Relaxed crystal structures

TlAlS2 (C2/c), relaxed in r2SCAN:
{"group": "C2/c", "cell": {"a": 10.333, "b": 10.33, "c": 15.255, "beta": 99.82}, "sites": [["Tl", "8f", 0.0363, 0.1883, 0.3882], ["Tl", "8f", 0.2157, 0.4389, 0.1134], ["Al", "8f", 0.1021, 0.189, 0.664], ["Al", "8f", 0.1449, 0.4358, 0.8371], ["S", "4e", 0, 0.4353, 0.25], ["S", "4e", 0, 0.9405, 0.25], ["S", "8f", 0.043, 0.3127, 0.9269], ["S", "8f", 0.2072, 0.0637, 0.577], ["S", "8f", 0.2472, 0.1881, 0.2487]]}

KSbS2 (C2/c), relaxed in PBEsol:
{"group": "C2/c", "cell": {"a": 8.732, "b": 9.01, "c": 6.86, "beta": 121.78}, "sites": [["K", "4e", 0, 0.1423, 0.25], ["Sb", "4e", 0, 0.5931, 0.25], ["S", "8f", 0.2056, 0.4233, 0.2207]]}

KSbS2 (P21/c), relaxed in PBEsol:
{"group": "P2_1/c", "cell": {"a": 6.381, "b": 12.15, "c": 6.026, "beta": 94.7}, "sites": [["K", "4e", -0.0249, 0.1261, 0.2298], ["Sb", "4e", 0.4876, 0.6384, 0.787], ["S", "4e", 0.1206, 0.6204, 0.7784], ["S", "4e", 0.4632, 0.1602, 0.1252]]}

KBiS2 (C2/c), relaxed in PBEsol:
{"group": "C2/c", "cell": {"a": 8.626, "b": 8.838, "c": 7.119, "beta": 122.16}, "sites": [["K", "4e", 0, 0.131, 0.25], ["Bi", "4e", 0, 0.5905, 0.25], ["S", "8f", 0.2141, 0.4037, 0.2196]]}

BaSnS2 (C2/c), relaxed in PBEsol:
{"group": "C2/c", "cell": {"a": 9.086, "b": 8.433, "c": 7.285, "beta": 125.07}, "sites": [["Ba", "4e", 0, 0.1326, 0.25], ["Sn", "4e", 0, 0.6182, 0.25], ["S", "8f", 0.2119, 0.4196, 0.2412]]}

KSbS2 (P2/c), relaxed in PBEsol:
{"group": "P2/c", "cell": {"a": 7.64, "b": 4.066, "c": 6.951, "beta": 107.77}, "sites": [["K", "2f", 0.5, 0.2764, 0.25], ["Sb", "2e", 0, 0.7834, 0.25], ["S", "4g", 0.2092, 0.7797, 0.9874]]}
